Relaxed structures from a DFT study of one Y atom on free-standing pristine monolayer InSe

They can include metastable forms and reference structures, such as a clean host or a free molecule. Learned potentials proposed many of the starting structures, and made any amorphous part.

A slab (In32Se32Y, net moment 1 μB), relaxed in r2SCAN+rVV10:
65
Lattice="16.0297 0 0 -8.0149 13.8821 0 0 0 19" pbc="T T F"
Se 2.03 1.174 6.092
Se 13.997 1.175 6.093
Se -0.002 4.683 6.134
Se -3.961 11.541 6.133
Se 3.958 11.541 6.132
Se 8.014 11.537 6.094
Se 6.035 1.146 6.161
Se 9.992 1.146 6.161
Se 8.013 4.628 6.187
Se 4.009 4.655 6.161
Se 12.017 4.655 6.16
Se -1.999 8.102 6.174
Se 1.996 8.102 6.174
Se 5.987 8.082 6.159
Se 10.039 8.082 6.159
Se -0.001 11.561 6.174
In -0.001 2.332 7.291
In -5.997 12.718 7.289
In 5.994 12.718 7.288
In 4.024 2.324 7.376
In 12.002 2.325 7.376
In -2.008 5.796 7.442
In 2.005 5.797 7.442
In -4 9.248 7.442
In 3.997 9.248 7.442
In 8.014 9.233 7.374
In -1.994 12.721 7.443
In 1.991 12.722 7.443
In 8.013 2.316 7.456
In 6.011 5.784 7.455
In 10.016 5.784 7.455
In -0.001 9.255 7.455
In 0 2.427 10.096
In -5.913 12.672 10.093
In 5.91 12.67 10.091
In 4.151 2.397 10.183
In 11.873 2.399 10.182
In -2.01 5.804 10.24
In 2.007 5.804 10.24
In 8.013 9.082 10.18
In -3.995 9.242 10.24
In 3.992 9.243 10.24
In -0.002 9.255 10.249
In -1.987 12.72 10.241
In 1.984 12.719 10.241
In 8.013 2.32 10.256
In 6.015 5.782 10.255
In 10.012 5.782 10.255
Se 2.001 1.156 11.441
Se 14.025 1.157 11.433
Se 8.013 11.568 11.426
Se 6.015 1.151 11.537
Se 10.012 1.151 11.537
Se -0.002 4.628 11.52
Se 4.003 4.635 11.536
Se 8.013 4.628 11.54
Se 12.023 4.636 11.537
Se -2.004 8.099 11.536
Se 2.002 8.099 11.536
Se 6.001 8.097 11.537
Se 10.025 8.097 11.537
Se -4.011 11.57 11.52
Se -0.001 11.568 11.536
Se 4.008 11.57 11.521
Y 8.009 13.875 12.908

A slab (In32Se32Y, net moment 1 μB), relaxed in r2SCAN+rVV10:
65
Lattice="16.0297 0 0 -8.0149 13.8821 0 0 0 19" pbc="T T F"
Se 3.777 11.444 6.168
Se 14.007 1.232 6.393
Se 8.137 11.499 6.37
Se -2.028 8.075 6.549
Se -0.079 11.553 6.541
Se 5.976 1.173 6.582
Se 10.018 1.185 6.608
Se 3.988 4.6 6.598
Se 7.982 4.628 6.55
Se 12.021 4.584 6.636
Se 1.947 8.043 6.553
Se 6.022 8.109 6.591
Se 10.053 8.071 6.555
Se -0.025 4.557 6.668
Se -4.087 11.592 6.734
Se 1.955 1.089 6.786
In 5.876 12.613 7.257
In 3.965 9.293 7.714
In 2.004 12.671 7.702
In 5.995 5.789 7.85
In 9.991 5.775 7.833
In -0.04 9.236 7.824
In -0.115 2.233 7.937
In 4 2.311 7.919
In 7.981 2.334 7.851
In 12.08 2.253 7.879
In -2.02 5.793 7.881
In 1.991 5.758 7.872
In -4.008 9.213 7.883
In 8.06 9.281 7.871
In -2.02 12.753 7.871
In -6.165 12.629 8.023
In 6.313 12.194 9.894
In 3.995 9.228 10.518
In 1.993 12.772 10.501
In 7.991 2.368 10.638
In 2.015 5.803 10.647
In 6.018 5.804 10.639
In 9.966 5.862 10.601
In -0.036 9.265 10.612
In -1.948 12.776 10.636
In -0.071 2.305 10.742
In 4.021 2.338 10.701
In 12.07 2.321 10.696
In -2.012 5.827 10.663
In -4.025 9.257 10.664
In 7.845 9.636 10.739
In -6.094 12.651 10.88
Se 9.907 8.175 11.823
Se 4.013 11.588 11.792
Se 10.013 1.146 11.856
Se 0.014 4.68 11.921
Se 4.014 4.665 11.949
Se 8.012 4.663 11.93
Se 11.965 4.688 11.876
Se 2.003 8.146 11.868
Se 5.955 8.141 11.883
Se -3.89 11.586 11.915
Se 0.072 11.595 11.862
Se 1.988 1.185 11.965
Se 6.035 1.184 11.961
Se -2.007 8.126 11.954
Se 14.006 1.55 12.369
Y 6.335 12.741 12.728
Se 8.667 11.359 12.832

A slab (In32Se32Y, net moment 1 μB), relaxed in r2SCAN+rVV10:
65
Lattice="16.0297 0 0 -8.0149 13.8821 0 0 0 19" pbc="T T F"
Se 5.925 8.043 6.017
Se 10.135 8.064 5.992
Se 3.985 4.598 6.117
Se 12.063 4.644 6.133
Se 0.014 4.687 6.08
Se 6.073 1.139 6.153
Se 10.054 1.139 6.174
Se 14.013 1.116 6.187
Se 8.048 4.619 6.162
Se -1.973 8.137 6.185
Se 2.018 8.113 6.207
Se 8.036 11.507 6.237
Se 0.047 11.587 6.225
Se 2.035 1.034 6.305
Se -4.03 11.626 6.335
Se 4.1 11.563 6.262
In -0.003 2.356 7.266
In 8.036 9.045 7.298
In 4.069 2.303 7.391
In 8.063 2.31 7.444
In 12.037 2.348 7.424
In -1.982 5.807 7.418
In 2.014 5.779 7.423
In 6.002 5.786 7.363
In 10.06 5.831 7.388
In -4.022 9.233 7.439
In 4.062 9.228 7.476
In 0.024 9.27 7.484
In -1.948 12.748 7.501
In 2.085 12.72 7.482
In 6.091 12.735 7.644
In -6.11 12.609 7.65
In -0.055 2.476 10.015
In 7.783 9.292 10.056
In 8.097 2.319 10.236
In 4.263 2.439 10.16
In 11.932 2.476 10.214
In 2.008 5.776 10.22
In 6.026 5.796 10.154
In -2.019 5.854 10.218
In 9.983 5.966 10.181
In -4.057 9.306 10.229
In 3.991 9.172 10.282
In -0.002 9.291 10.266
In 6.473 11.823 10.315
In 2.169 12.732 10.267
In -1.9 12.772 10.279
In -6.06 12.656 10.498
Se 14.033 1.158 11.253
Se 2.065 1.366 11.336
Se 8.048 4.669 11.434
Se 9.86 8.298 11.441
Se 10.084 1.178 11.549
Se -0.024 4.641 11.509
Se 4.035 4.663 11.503
Se 11.975 4.775 11.499
Se 5.992 7.999 11.536
Se -2.043 8.148 11.51
Se 1.958 8.055 11.537
Se 0.111 11.606 11.536
Se 6.093 1.204 11.568
Se 4.119 11.491 11.557
Se -3.894 11.601 11.565
Se 8.32 11.994 12.491
Y -0.007 0.696 13.008

A slab (In32Se32Y, net moment 1 μB), relaxed in r2SCAN+rVV10:
65
Lattice="16.0297 0 0 -8.0149 13.8821 0 0 0 19" pbc="T T F"
Se 8.167 11.658 5.538
Se 5.919 8.04 6.333
Se 3.91 11.521 6.335
Se 14.042 1.229 6.485
Se 10.086 8.08 6.49
Se 6.022 1.164 6.592
Se 10.038 1.18 6.591
Se 0.009 4.613 6.601
Se 4.029 4.611 6.611
Se 8.043 4.635 6.593
Se -2.014 8.116 6.604
Se 1.998 8.097 6.587
Se -0.005 11.597 6.612
Se 1.998 1.153 6.653
Se 12.02 4.629 6.674
Se -4.015 11.567 6.656
In 7.956 9.514 7.167
In 6.205 12.551 7.168
In -6.294 12.565 7.6
In 4.063 9.288 7.744
In 6.039 5.848 7.807
In 2.071 12.721 7.808
In -0.023 2.299 7.889
In 4.023 2.298 7.89
In 8.025 2.321 7.868
In 12.064 2.273 7.881
In -1.974 5.803 7.875
In 2.014 5.783 7.855
In 10.003 5.843 7.884
In -4.034 9.246 7.893
In 0.002 9.266 7.857
In -2.011 12.749 7.891
In 7.713 11.394 9.301
In 2.054 5.819 10.63
In 6.091 5.865 10.6
In 0.056 9.283 10.633
In 4.144 9.334 10.554
In 2.111 12.757 10.601
In 4.08 2.348 10.666
In 8.043 2.331 10.655
In 12.077 2.292 10.67
In -0.028 2.365 10.686
In -1.944 5.82 10.653
In 10.028 5.843 10.672
In -3.978 9.205 10.69
In -1.939 12.771 10.667
In 8.152 9.584 11.531
Y -6.374 12.517 11.549
In 6.362 12.675 11.53
Se 2.122 8.165 11.834
Se 10.049 1.162 11.918
Se 12.053 4.644 11.876
Se 0.055 4.69 11.94
Se 4.092 4.695 11.885
Se 8.033 4.652 11.916
Se -1.921 8.115 11.941
Se 0.1 11.609 11.886
Se 6.054 1.182 11.973
Se 2.025 1.308 11.963
Se 6.018 8.12 11.985
Se -3.867 11.513 11.966
Se 4.026 11.563 11.986
Se 14.053 1.337 12.161
Se 10.191 8.029 12.167
Se 7.976 11.546 13.462

A slab (In32Se32Y, net moment 1 μB), relaxed in r2SCAN+rVV10:
65
Lattice="16.0297 0 0 -8.0149 13.8821 0 0 0 19" pbc="T T F"
Se 2.051 1.412 5.612
Se -3.765 11.49 5.614
Se 6.053 1.183 5.917
Se 4.067 4.824 5.901
Se 0.2 11.524 5.898
Se 10.054 1.144 6.042
Se 12.014 4.625 6.029
Se -0.007 4.654 6.007
Se 8.019 4.668 6.042
Se -1.986 8.083 6.008
Se 2.075 8.141 6.041
Se 14.025 1.084 6.07
Se 9.952 8.137 6.07
Se 6.086 8.219 6.148
Se 4.15 11.577 6.149
In 4.016 2.469 7.043
In -1.864 12.657 7.044
In -5.189 13.205 7.084
In 0.085 2.275 7.159
In -4.001 9.353 7.158
In 8.024 2.321 7.255
In 12.041 2.322 7.319
In -2.009 5.784 7.296
In 2.019 5.81 7.255
In 6.032 5.846 7.327
In 10.033 5.8 7.319
In 0.029 9.26 7.255
Se 8.365 11.774 7.255
In 2.066 12.715 7.326
In 4.03 9.27 7.428
In 8.064 9.138 7.608
In 5.932 12.831 7.611
In 3.941 2.272 9.844
Y -6.378 12.513 9.782
In -2.071 12.69 9.844
In -0.102 2.299 9.982
In 7.989 2.299 10.039
In 1.971 5.75 10.043
In -4.074 9.175 9.98
In -0.046 9.246 10.043
In 11.97 2.307 10.118
In 5.928 5.721 10.122
In 9.986 5.744 10.119
In -2.055 5.754 10.077
In 1.907 12.685 10.121
In 3.953 9.224 10.227
In 7.897 9.041 10.386
In 5.767 12.732 10.389
Se 1.928 1.006 11.147
Se -4.175 11.579 11.146
Se 5.908 1.098 11.155
Se 3.92 4.492 11.307
Se -0.034 4.58 11.304
Se -2.063 8.094 11.3
Se -0.16 11.562 11.308
Se 9.955 1.133 11.365
Se 7.962 4.585 11.366
Se 11.992 4.611 11.397
Se 1.899 8.038 11.371
Se 13.993 1.242 11.468
Se 10.075 8.029 11.467
Se 5.846 7.935 11.576
Se 3.784 11.508 11.576
Se 7.821 11.456 11.586
In -5.943 12.762 13.388

A slab (In32Se32Y, net moment 1 μB), relaxed in r2SCAN+rVV10:
65
Lattice="16.0297 0 0 -8.0149 13.8821 0 0 0 19" pbc="T T F"
Se -3.608 11.376 6.417
Se -0.015 4.91 6.644
Se 3.794 11.471 6.649
Se 6.038 1.139 6.807
Se 3.934 4.569 6.848
Se -1.957 8.066 6.786
Se 5.971 8.062 6.782
Se 10.043 8.076 6.772
Se 0.047 11.558 6.836
Se 10.064 1.154 6.871
Se 8.01 4.61 6.875
Se 12.069 4.621 6.88
Se 2.003 8.085 6.852
Se 7.925 11.665 7.162
Se 14.172 1.106 7.342
Se 1.999 0.765 7.363
In -3.952 9.255 8.012
In -2.005 12.677 8.031
In 4.062 2.249 8.14
In 8.023 2.283 8.13
In 0.183 2.805 8.083
In 5.961 5.755 8.093
In 10.035 5.79 8.11
In -0.013 9.246 8.11
In 3.996 9.24 8.084
In 8.01 9.168 8.054
In -5.555 12.012 8.082
In 5.62 12.495 8.104
In 1.983 12.72 8.137
In 11.998 2.362 8.223
In -1.99 5.833 8.178
In 1.991 5.806 8.154
Y 0.161 0.084 9.517
In -3.96 9.241 10.828
In 8.038 9.216 10.801
In 7.959 2.291 10.927
In 3.976 2.392 10.886
In -0.368 3.043 10.94
In 5.981 5.811 10.891
In 10.023 5.803 10.905
In 3.99 9.247 10.887
In -0.018 9.251 10.899
In 5.609 12.518 10.931
In -5.481 12.632 10.934
In -1.996 12.705 10.858
In 1.978 12.726 10.939
In 11.935 2.356 10.971
In -1.983 5.831 10.991
In 1.958 5.812 10.978
Se 1.664 1.344 11.675
Se 8.037 11.729 11.68
Se 14.053 1.049 11.884
Se 7.991 4.639 12.143
Se 10.035 8.148 12.136
Se 5.922 1.122 12.172
Se 9.957 1.143 12.241
Se 3.995 4.663 12.213
Se 12.009 4.669 12.241
Se -2.009 8.15 12.22
Se 2.011 8.146 12.177
Se 6.026 8.142 12.153
Se -0.018 11.574 12.164
Se -3.76 11.402 12.373
Se 3.808 11.438 12.378
Se 0.022 5.062 12.583

A slab (In32Se32Y, net moment 1 μB), relaxed in r2SCAN+rVV10:
65
Lattice="16.0297 0 0 -8.0149 13.8821 0 0 0 19" pbc="T T F"
Se 2.002 1.491 6.633
Se -3.716 11.424 6.692
Se 7.715 11.422 6.69
Se -0.034 4.675 6.812
Se 4.037 4.673 6.815
Se 0.061 11.536 6.84
Se 3.94 11.536 6.841
Se 6.051 1.138 6.883
Se 10.017 1.129 6.894
Se 13.982 1.136 6.882
Se 8.018 4.641 6.877
Se 12.015 4.641 6.877
Se -1.982 8.064 6.896
Se 2.001 8.078 6.902
Se 5.984 8.063 6.898
Se 10.016 8.117 6.873
Y -6.016 12.757 7.329
In -0.041 2.355 8.091
In 4.043 2.353 8.093
In 2.001 5.74 8.119
In -3.983 9.232 8.145
In 7.985 9.233 8.145
In 8.039 2.332 8.155
In 11.995 2.332 8.154
In -1.997 5.767 8.168
In 6 5.766 8.169
In 10.016 5.799 8.155
In 0.007 9.257 8.162
In 3.994 9.256 8.163
In -1.906 12.715 8.174
In 2.001 12.689 8.17
In 5.907 12.714 8.174
In -7.43 13.074 10.08
In -4.598 13.075 10.08
In -0.032 2.324 10.871
In 4.035 2.325 10.873
In 8.049 2.347 10.937
In 11.984 2.348 10.936
In 2.001 5.702 10.913
In 10.016 5.837 10.943
In -3.973 9.293 10.932
In 7.975 9.294 10.932
In -1.998 5.756 10.952
In 6.001 5.756 10.953
In 0.022 9.214 10.957
In 3.98 9.213 10.957
In -1.71 12.655 11.005
In 2.002 12.69 10.967
In 5.712 12.657 11.004
Se 2.002 0.975 11.94
Se 10.017 1.142 12.219
Se 6.051 1.154 12.164
Se 13.981 1.155 12.165
Se -0.001 4.582 12.233
Se 4.003 4.582 12.234
Se 8.033 4.651 12.227
Se 11.999 4.651 12.226
Se 2.001 7.999 12.207
Se -2 8.074 12.21
Se 6.003 8.074 12.211
Se 10.016 8.171 12.186
Se -3.865 11.603 12.163
Se 7.867 11.602 12.165
Se 0.14 11.463 12.367
Se 3.865 11.462 12.366

A slab (In32Se32Y, net moment 1 μB), relaxed in r2SCAN+rVV10:
65
Lattice="16.0297 0 0 -8.0149 13.8821 0 0 0 19" pbc="T T F"
Se -5.165 12.232 5.874
Y -7.338 13.486 6.531
Se 14.129 1.093 7.578
Se 6.069 1.182 7.601
Se 4.008 4.67 7.647
Se 10.021 8.028 7.6
Se 5.969 8.068 7.647
Se 10.039 1.133 7.702
Se 8.006 4.627 7.7
Se 12.049 4.614 7.701
Se -0.066 4.732 7.654
Se 1.952 8.122 7.737
Se -2.065 8.169 7.682
Se -0.095 11.579 7.681
Se 3.88 11.566 7.655
Se 1.991 1.451 7.923
Se 7.747 11.424 7.919
In -4.746 11.991 8.442
In 12.041 2.298 8.941
In 8.024 2.31 8.964
In 4.219 2.417 8.991
In -0.119 2.5 9.041
In 1.99 5.781 8.954
In 5.99 5.791 8.966
In 10.022 5.77 8.963
In -2.031 5.881 8.988
In 8.026 9.013 8.988
In -4.09 9.257 8.996
In -0.071 9.291 9.002
In 3.999 9.261 8.954
In 1.902 12.692 8.989
In 5.787 12.728 9.04
In -2.052 12.786 8.995
In -5.829 12.615 11.086
In 12.087 2.272 11.747
In 2.014 5.753 11.744
In 4.036 9.254 11.744
In -0.028 2.321 11.797
In 4.085 2.315 11.76
In 8.006 2.294 11.753
In -1.966 5.805 11.779
In 6.009 5.781 11.76
In 10.027 5.794 11.752
In -3.974 9.172 11.794
In 8.048 9.18 11.757
In -0.018 9.261 11.796
In -1.917 12.732 11.793
In 2 12.675 11.78
In 5.987 12.739 11.796
Se 2.033 0.978 12.667
Se 8.18 11.624 12.667
Se -4.024 11.575 12.866
Se 10.05 1.147 12.982
Se 4.01 4.619 13.044
Se 8.024 4.618 13.008
Se 12.042 4.598 12.982
Se 2.026 8.08 12.988
Se 6.016 8.093 13.043
Se 14.041 1.143 13.104
Se 6.041 1.172 13.1
Se 0.024 4.624 13.068
Se -1.957 8.064 13.124
Se 10.015 8.058 13.098
Se 0.049 11.538 13.126
Se 4.019 11.542 13.067

A slab (In32Se32Y, net moment 1 μB), relaxed in r2SCAN+rVV10:
65
Lattice="16.0297 0 0 -8.0149 13.8821 0 0 0 19" pbc="T T F"
Y -6.364 12.519 6.174
Se 7.337 11.183 6.299
Se 10 1.156 7.113
Se 14.068 1.156 7.119
Se 8.004 4.614 7.113
Se 12.026 4.63 7.094
Se 5.942 7.986 7.126
Se 1.94 8.062 7.106
Se 10.038 8.139 7.119
Se 3.872 11.566 7.126
Se 2.007 1.161 7.172
Se 3.979 4.55 7.208
Se -0.003 4.599 7.181
Se -2.03 8.11 7.182
Se -3.997 11.57 7.172
Se -0.082 11.585 7.208
Se 6.008 1.157 7.259
In 7.949 9.361 8.2
In 6.064 12.619 8.201
In 12.014 2.311 8.367
In 6.002 5.721 8.437
In -2.025 5.772 8.415
In 1.997 5.786 8.449
In 10.012 5.782 8.366
In 3.951 9.223 8.354
In -0.002 9.251 8.448
In 1.942 12.751 8.438
In -0.029 2.309 8.484
In 8.059 2.341 8.452
In -4.026 9.234 8.485
In 4.032 2.293 8.571
In -2.008 12.76 8.572
In -6.235 12.591 9.041
In 3.999 9.251 11.133
In 8.046 9.39 11.054
In 6.144 12.688 11.054
In 8.054 2.337 11.246
In 12.028 2.325 11.163
In -2 5.786 11.197
In 2.028 5.818 11.24
In 6.054 5.788 11.21
In 10.031 5.787 11.162
In 0.039 9.261 11.239
In 2.026 12.762 11.211
In 0.083 2.306 11.292
In -3.973 9.333 11.293
In 4.001 2.353 11.384
In -1.974 12.703 11.385
In -5.813 12.84 11.742
Se 6.076 8.165 12.34
Se 4.098 11.593 12.339
Se 14.041 1.106 12.365
Se 9.981 8.139 12.366
Se 10.06 1.176 12.504
Se 12.028 4.632 12.457
Se 0.003 4.651 12.484
Se 4.045 4.719 12.545
Se 8.052 4.656 12.503
Se -1.982 8.089 12.484
Se 2.046 8.124 12.511
Se 0.097 11.556 12.546
Se 6.062 1.188 12.554
Se 8.018 11.572 12.552
Se 2.022 1.34 12.825
Se -3.84 11.494 12.826

A slab (In32Se32Y, net moment 1 μB), relaxed in r2SCAN+rVV10:
65
Lattice="16.0297 0 0 -8.0149 13.8821 0 0 0 19" pbc="T T F"
Y -6.961 13.05 6.188
Se 7.415 10.925 6.37
Se 14.731 0.738 6.548
Se 12.016 4.609 7.129
Se 1.909 8.079 7.12
Se 3.896 11.561 7.123
Se 10.118 1.192 7.179
Se 4.007 4.593 7.228
Se 8.014 4.588 7.223
Se -0.06 4.677 7.161
Se 5.911 7.914 7.174
Se 10.029 8.041 7.174
Se -2.112 8.212 7.176
Se -0.14 11.629 7.216
Se 6.072 1.195 7.299
Se -4.352 11.767 7.289
Se 2.203 1.392 7.36
In 6.185 12.566 8.148
In -0.121 2.311 8.348
In 7.94 9.197 8.276
In 12.232 2.277 8.439
In 1.981 5.783 8.44
In -2.082 5.854 8.401
In 3.94 9.225 8.357
In -0.051 9.286 8.43
In 1.953 12.759 8.424
In 8.153 2.303 8.532
In 6.001 5.701 8.53
In 10.041 5.719 8.467
In -4.125 9.359 8.464
In -2.153 12.764 8.523
In 4.206 2.415 8.687
In -6.356 12.853 8.998
In 6.069 12.736 10.995
In 3.975 9.252 11.133
In 8.012 9.379 11.094
In -0.019 2.288 11.176
In -2.053 5.819 11.185
In 2.006 5.81 11.229
In 10.03 5.78 11.25
In -0.008 9.275 11.211
In 1.99 12.774 11.201
In 8.056 2.313 11.322
In 11.947 2.366 11.263
In 6.034 5.785 11.296
In -4.018 9.356 11.27
In -2.052 12.723 11.333
In 4.018 2.387 11.456
In -5.853 12.824 11.675
Se 4.067 11.599 12.32
Se 14.01 1.102 12.387
Se -0.04 4.629 12.409
Se 6.038 8.18 12.392
Se 9.958 8.159 12.406
Se -2.022 8.123 12.475
Se 1.997 8.129 12.487
Se 0.021 11.579 12.495
Se 7.95 11.601 12.502
Se 10.018 1.124 12.613
Se 6.042 1.161 12.61
Se 8.041 4.644 12.574
Se 3.998 4.744 12.62
Se 12.037 4.691 12.569
Se 1.953 1.354 12.726
Se -3.887 11.513 12.812

A slab (In32Se32Y, net moment 1 μB), relaxed in r2SCAN+rVV10:
65
Lattice="16.0297 0 0 -8.0149 13.8821 0 0 0 19" pbc="T T F"
Se 6.247 1.095 6.453
Se 8.141 11.554 6.513
Se 4.07 4.78 6.559
Se 10.105 8.033 6.625
Se 2.231 1.198 6.651
Se 8.095 4.612 6.721
Se 0.093 4.666 6.725
Se 2.016 8.147 6.721
Se 5.993 8.191 6.675
Se -3.947 11.537 6.665
Se 12.106 4.516 6.802
Se -1.954 8.032 6.758
Se 0.082 11.567 6.815
Se 4.009 11.588 6.805
Se 10.156 1.116 6.865
Se 14.185 1.097 7.702
In 4.369 2.422 7.759
In 8.113 9.265 7.828
In 6.075 5.851 7.901
In -5.964 12.741 7.87
In -1.98 12.784 7.909
In 8.049 2.276 7.978
In 2.114 5.839 7.998
In 10.099 5.774 7.995
In -3.976 9.228 7.955
In 0.015 9.238 8.043
In 3.991 9.264 8.05
In 0.416 2.474 8.075
In -1.942 5.724 8.06
In 6.129 12.283 8.195
In 2.054 12.712 8.179
In 11.921 2.387 8.343
Y 15.302 0.402 10.391
In 4.165 2.744 10.51
In 7.959 9.335 10.602
In 1.425 2.752 10.674
In 6.125 5.955 10.679
In -4.037 9.189 10.738
In -5.966 12.636 10.707
In -2.159 12.831 10.695
In 7.839 2.307 10.771
In -1.943 5.642 10.846
In 10.068 5.813 10.786
In 2.081 5.903 10.806
In -0.1 9.242 10.821
In 3.865 9.229 10.866
In 1.786 12.697 10.979
In 11.762 2.323 11.106
In 5.179 12.447 11.137
Se 7.835 11.633 11.841
Se 5.739 1.244 12.003
Se 8.022 4.657 11.978
Se 6.03 8.231 11.998
Se 9.919 8.164 11.984
Se -4.05 11.52 12.014
Se 0.144 4.601 12.082
Se 4.199 4.9 12.052
Se -2.07 8.014 12.051
Se -0.294 11.571 12.076
Se 9.697 1.134 12.235
Se 12.01 4.705 12.206
Se 1.879 8.112 12.161
Se 1.312 0.731 12.271
Se 13.601 1.039 12.402
Se 3.446 11.276 12.547

A slab (In32Se32Y, net moment 1 μB), relaxed in r2SCAN+rVV10:
65
Lattice="16.0297 0 0 -8.0149 13.8821 0 0 0 19" pbc="T T F"
Se -3.739 11.329 6.41
Se 7.807 11.372 6.483
Se 6.018 1.171 6.848
Se 10.022 1.185 6.783
Se 8.011 4.635 6.824
Se 12.029 4.632 6.829
Se -0.009 4.749 6.773
Se 4.021 4.752 6.77
Se -1.969 8.081 6.816
Se 5.994 8.099 6.832
Se 2.014 8.151 6.816
Se 14.02 1.167 6.875
Se 1.997 1.382 6.86
Se 10.016 8.12 6.919
Se -0.006 11.622 6.891
Se 4.052 11.63 6.918
In -5.946 12.195 7.593
In 8.045 2.32 8.1
In 11.991 2.321 8.112
In -0.105 2.499 8.078
In 4.111 2.493 8.062
In -2.013 5.808 8.114
In 2.006 5.845 8.1
In 6.026 5.813 8.11
In 10.019 5.766 8.112
In -3.931 9.279 8.078
In 0.008 9.282 8.103
In 4.01 9.285 8.117
In 7.955 9.291 8.109
In -2.157 12.686 8.058
In 6.189 12.699 8.114
In 2.013 12.785 8.117
Y 2.001 0.504 9.497
In 8.044 2.321 10.887
In 11.99 2.319 10.899
In -0.105 2.491 10.937
In 4.108 2.497 10.922
In -2.02 5.812 10.892
In 1.998 5.844 10.902
In 6.018 5.807 10.888
In 10.015 5.766 10.889
In -3.95 9.291 10.893
In -0.004 9.284 10.884
In 3.997 9.281 10.898
In 7.936 9.28 10.923
In -2.183 12.697 10.885
In 6.164 12.685 10.942
In 1.993 12.785 10.882
In -6.078 12.193 11.401
Se 6.014 1.166 12.124
Se 2.007 1.377 12.138
Se 10.019 8.119 12.083
Se -0.047 11.63 12.082
Se 4.012 11.622 12.108
Se 10.012 1.185 12.216
Se 14.017 1.171 12.151
Se 8.006 4.631 12.172
Se 12.024 4.633 12.176
Se 4.013 4.747 12.227
Se -0.015 4.75 12.232
Se -1.989 8.099 12.169
Se 5.974 8.081 12.185
Se 1.992 8.151 12.185
Se -3.803 11.372 12.517
Se 7.746 11.331 12.59

A slab (In32Se32Y, net moment 1 μB), relaxed in r2SCAN+rVV10:
65
Lattice="16.0297 0 0 -8.0149 13.8821 0 0 0 19" pbc="T T F"
Se 3.894 11.527 6.213
Se 13.944 1.215 6.325
Se 12.013 4.663 6.334
Se 7.97 11.538 6.316
Se 5.925 1.144 6.435
Se 9.948 1.133 6.364
Se 3.961 4.581 6.418
Se 7.958 4.587 6.359
Se -2.027 8.106 6.371
Se 1.971 8.08 6.39
Se 5.984 8.061 6.407
Se 9.988 8.109 6.394
Se -4.064 11.572 6.443
Se -0.05 11.56 6.399
Se -0.031 4.589 6.505
Se 1.841 1.137 6.624
In 5.872 12.708 7.537
In 9.985 5.754 7.596
In 3.976 9.297 7.613
In 7.977 9.271 7.64
In 1.997 12.703 7.631
In 3.929 2.288 7.704
In 7.981 2.287 7.666
In 11.94 2.343 7.685
In 5.984 5.742 7.67
In -2.06 5.81 7.677
In 1.988 5.789 7.693
In -4.022 9.233 7.676
In -0.031 9.245 7.666
In -6.127 12.624 7.703
In -2.034 12.708 7.694
In -0.234 2.297 7.816
In 6.05 13.217 10.267
In 10.037 5.671 10.363
In 8.032 9.13 10.436
In 4.074 9.372 10.4
In 2.076 12.714 10.429
In 4.078 2.345 10.486
In 8.036 2.286 10.457
In 6.008 5.737 10.459
In -2.028 5.797 10.464
In 2.052 5.858 10.461
In -3.981 9.202 10.465
In 0.012 9.245 10.454
In -6.003 12.484 10.485
In -1.951 12.703 10.472
In 12.21 2.025 10.55
In -0.312 2.401 10.645
Se 12.011 4.525 11.616
Se 4.202 11.704 11.623
Se 1.883 1.048 11.72
Se 9.999 1.113 11.749
Se 8.022 4.6 11.718
Se 10.053 7.964 11.668
Se 5.989 8.069 11.701
Se 2.085 8.187 11.704
Se 0.065 11.557 11.722
Se 6.004 1.132 11.773
Se 3.994 4.613 11.79
Se 0.052 4.773 11.758
Se -1.983 8.094 11.765
Se -3.923 11.523 11.763
Se 8.347 11.183 12.103
Se 14.073 1.929 12.751
Y 7.683 13.703 12.787

A slab (In32Se32Y, net moment 1 μB), relaxed in r2SCAN+rVV10:
65
Lattice="16.0297 0 0 -8.0149 13.8821 0 0 0 19" pbc="T T F"
Se 5.946 8.11 5.74
Se 10.111 8.122 5.823
Se 8.062 11.667 5.822
Se 2.015 1.136 5.927
Se 6.028 1.19 5.932
Se 10.036 1.216 5.896
Se 4.002 4.646 5.861
Se 0.015 4.665 5.889
Se 8.057 4.661 5.856
Se 12.057 4.655 5.91
Se 1.986 8.143 5.864
Se -1.988 8.154 5.938
Se 0 11.622 5.929
Se 4.039 11.655 5.928
Se 14.051 1.165 5.998
Se -4.061 11.641 5.984
In 8.001 9.285 6.948
In 2.02 5.83 7.145
In 6.023 5.83 7.062
In 10.044 5.845 7.136
In 4.013 9.292 7.088
In 3.981 2.337 7.154
In 0.068 2.352 7.171
In 8.032 2.367 7.172
In 12.034 2.352 7.201
In -1.973 5.824 7.177
In -4.006 9.324 7.19
In 0.022 9.304 7.193
In 6.113 12.698 7.214
In -2.03 12.753 7.198
In 2.01 12.793 7.174
In -6.075 12.742 7.467
In 8.405 9.684 9.712
In 6.087 5.848 9.841
In 4.058 2.402 9.941
In 2.046 5.845 9.935
In 10.045 5.821 9.928
In 4.006 9.362 9.872
In 0.034 2.387 9.955
In 8.041 2.371 9.962
In 12.035 2.374 9.98
In -1.952 5.823 9.958
In -3.919 9.288 9.992
In 0.059 9.312 9.981
In 6.02 12.745 10.044
In -1.97 12.789 9.989
In 1.99 12.815 9.953
Y -6.13 12.595 10.605
Se 6.232 8.296 10.87
Se 14.054 1.224 11.241
Se 0.051 4.696 11.244
Se 8.03 4.707 11.213
Se 12.049 4.697 11.236
Se 4.099 4.753 11.189
Se 10.054 8.129 11.241
Se 2.092 8.154 11.226
Se 3.958 11.621 11.233
Se 6.037 1.23 11.252
Se 10.031 1.226 11.266
Se 2.056 1.36 11.315
Se -1.92 8.115 11.26
Se 0.039 11.629 11.257
Se -3.787 11.499 11.44
Se 7.688 11.616 11.842
In 7.779 8.975 13.26
